Relaxed structures from a DFT study of these cases:
- an O vacancy with added 2 H near the interface of amorphous SiO2 on amorphous InGaZnO4 (model 2)
- an O vacancy near the interface of amorphous SiO2 on amorphous InGaZnO4 (model 2)

They can include metastable forms and reference structures, such as a clean host or a free molecule. Learned potentials proposed many of the starting structures, and made any amorphous part.

A periodic cell (Ga20In20O150Si35Zn20), relaxed in r2SCAN:
245
Lattice="11 0 0 0 11 0 0 0 26.7144" pbc="T T T"
O 4.825 2.95 0.016
O 7.059 1.447 0.188
In 8.405 5.87 0.152
Zn 9.01 1.132 0.259
Zn 10.598 3.492 0.64
O 7.235 4.005 0.612
O 6.756 7.053 0.688
O 6.715 9.552 1.006
O 9.768 10.514 0.977
Ga 2.472 10.579 1.018
Zn 5.881 0.281 1.075
O 9.741 7.709 1.09
Zn 2.763 7.694 1.187
Zn 0.049 6.296 1.625
Zn 2.264 2.636 1.7
O 4.009 6.387 1.739
O 1.424 9.166 1.732
O 4.168 0.016 1.767
O 9.486 2.389 1.84
O 0.923 4.178 1.961
O 1.574 0.896 2.093
O 9.159 5.352 2.121
In 8.537 9.195 2.193
Zn 10.525 0.744 2.471
In 5.809 6.743 2.579
In 7.908 3.505 2.658
O 3.45 3.405 2.941
O 1.386 6.805 2.953
In 2.886 5.365 3.234
O 6.562 2.039 3.332
O 7.534 7.711 3.428
Ga 4.499 10.269 3.455
O 8.906 10.811 3.511
Ga 1.537 8.551 3.605
O 6.822 5.16 3.65
O 3.45 8.78 3.717
In 0.114 3.663 3.821
Ga 8.655 6.089 3.818
O 6.295 10.228 3.795
Zn 4.761 2.443 3.968
Zn 1.889 0.805 4.201
O 0.176 1.675 4.252
Ga 7.321 0.697 4.399
O 9.215 4.145 4.447
O 4.472 6.329 4.44
O 3.813 0.668 4.458
O 0.868 10.01 4.572
O 9.92 6.958 4.76
Zn 10.041 0.109 5.138
O 1.57 4.677 5.099
Zn 6.888 8.724 5.109
Ga 5.773 5.193 5.311
O 4.578 3.699 5.541
Ga 3.689 7.767 5.477
O 8.593 1.391 5.609
O 1.767 7.797 5.557
O 5.004 9.057 5.974
Ga 2.795 3.642 6.133
O 8.276 9.638 6.134
O 6.13 1.013 6.247
In 0.232 6.356 6.198
O 6.644 6.786 6.154
O 2.416 1.819 6.329
In 9.035 3.275 6.431
O 7.045 4.264 6.418
Ga 1.07 9.486 6.44
In 4.25 0.133 6.507
O 10.982 10.995 6.889
O 3.933 6.739 7.079
Zn 7.821 0.41 7.268
Zn 6.148 2.727 7.269
O 9.531 5.297 7.271
Ga 7.725 5.838 7.345
O 2.661 9.906 7.271
Ga 0.897 1.496 7.399
O 10.905 3.039 7.407
Zn 5.549 7.795 7.491
O 10.867 8.35 7.49
Ga 9.047 8.862 7.577
O 2.854 4.124 7.895
O 8.032 2.281 8.144
O 1.061 6.098 8.236
Ga 2.963 5.945 8.394
O 8.19 7.45 8.404
O 4.408 0.604 8.62
Zn 10.943 4.51 8.701
O 8.364 10.153 8.799
Zn 3.335 2.493 8.858
O 5.425 3.055 9.03
O 1.654 1.437 9.082
O 7.137 5.3 9.087
O 5.396 8.726 9.095
In 3.517 9.707 9.182
Ga 0.633 7.819 9.261
O 2.549 7.756 9.645
Ga 8.565 2.68 9.843
Ga 8.687 6.166 9.845
Ga 5.626 4.648 9.937
O 4.08 5.691 9.9
Zn 9.82 10.594 10.04
O 9.951 1.52 10.146
O 0.466 9.57 10.052
O 9.439 4.368 10.218
In 7.075 8.968 10.242
O 10.303 7.055 10.277
In 5.272 1.323 10.439
Ga 0.68 2.011 10.503
O 3.674 2.617 10.839
O 1.043 3.821 10.858
O 3.447 10.551 11.102
O 7.352 2.08 11.169
Ga 3.605 7.059 11.204
O 7.854 7.134 11.215
O 6.059 10.579 11.346
O 8.708 9.76 11.556
Ga 2.755 3.915 11.659
O 5.941 4.696 11.767
In 1.514 10.104 11.767
O 5.223 7.781 11.919
Zn 10.566 4.609 11.979
O 0.847 1.088 12.06
O 2.935 5.659 12.337
In 9.638 7.925 12.267
O 2.626 8.28 12.42
In 7.585 0.335 12.52
Zn 6.91 3.335 12.721
In 4.41 9.583 12.727
In 6.657 6.382 12.782
O 10.747 6.268 12.899
Zn 1.466 6.917 13.251
O 0.128 9.178 13.264
O 2.73 3.297 13.413
O 6.121 1.815 13.583
O 10.423 3.278 13.613
O 8.132 4.57 13.624
In 1.175 1.933 13.9
O 8.122 7.557 13.88
O 2.171 10.712 13.898
O 8.644 0.45 14.229
O 5.517 10.43 14.213
In 3.46 4.925 14.383
O 5.284 6.086 14.435
Si 0.96 9.849 14.506
Si 9.285 3.928 14.595
Si 5.549 0.924 14.821
O 2.155 6.349 15.155
O 10.98 10.929 15.253
O 3.94 8.204 15.391
Si 9.388 10.732 15.401
O 4.145 1.425 15.458
Si 8.066 7.908 15.458
O 8.5 2.84 15.557
Si 5.186 7.199 15.649
O 1.326 8.746 15.601
O 10.005 4.876 15.713
O 8.935 9.245 15.728
O 1.676 2.444 15.783
O 6.494 8.09 15.822
Si 2.488 7.713 16.001
O 6.596 1.017 16.089
Si 3.134 2.287 16.38
O 3.883 3.851 16.351
O 8.578 6.828 16.518
Si 7.883 1.805 16.592
O 9.108 0.618 16.878
O 4.787 6.275 16.914
Si 9.553 5.663 17.053
Si 4.753 4.757 17.445
O 6.268 4.265 17.505
O 2.596 7.687 17.576
O 3 1.75 17.898
O 10.768 6.282 17.91
O 0.491 0.817 18.015
O 7.721 2.331 18.089
O 8.741 4.746 18.114
Si 10.005 0.362 18.408
Si 7.466 3.87 18.529
O 9.588 9.818 18.678
Si 1.683 1.605 18.873
O 4.071 4.632 18.866
Si 2.68 8.017 19.174
O 1.25 3.123 19.286
O 2.987 9.559 19.45
Si 10.959 6.598 19.512
O 9.564 1.288 19.653
O 1.29 7.433 19.716
O 3.847 7.085 19.807
O 9.761 7.552 20.044
O 7.113 3.981 20.079
O 1.915 0.779 20.201
Si 3.896 5.537 20.216
Si 9.34 9.096 20.177
O 0.018 5.19 20.322
Si 1.206 4.108 20.584
O 7.838 9.075 20.806
O 2.557 4.949 20.855
Si 2.506 10.366 20.862
O 10.058 10.209 21.128
Si 9.392 0.698 21.183
O 5.163 5.359 21.176
O 7.797 0.566 21.474
Si 6.448 4.448 21.493
O 3.84 0.001 21.619
O 1.631 9.483 21.755
O 1.056 3.228 21.919
Si 7.448 10.069 22.065
O 10.089 1.593 22.289
O 5.932 3.138 22.288
O 7.502 5.292 22.342
O 5.937 9.76 22.468
Si 4.645 10.619 22.935
Si 0.262 2.393 23.028
O 8.241 7.669 23.292
O 8.36 10.109 23.434
O 9.802 5.758 23.546
Si 8.212 6.076 23.567
O 5.234 0.964 23.66
Si 5.462 2.55 23.702
O 1.189 1.448 23.983
O 10.592 3.41 24.072
O 3.817 9.795 24.064
O 4.048 3.214 24.229
Si 8.845 8.813 24.282
O 1.219 5.491 24.429
Si 10.708 4.933 24.553
O 10.376 8.815 24.744
O 6.589 2.946 24.819
O 3.198 7.271 24.846
O 7.59 5.742 24.992
Si 3.914 8.688 25.223
Si 2.214 6.164 25.503
O 5.494 8.431 25.474
Si 1.118 1.346 25.601
O 8.043 8.689 25.709
Si 3.58 3.4 25.759
O 3.099 4.898 26.077
O 10.23 4.968 26.133
O 10.729 1.874 26.235
O 2.335 2.385 26.222
O 1.435 10.866 26.165
Si 6.452 2.91 26.433
Si 6.688 8.433 26.524
O 1.372 6.875 26.711
In 10.978 9.055 26.678
O 3.353 9.158 26.668
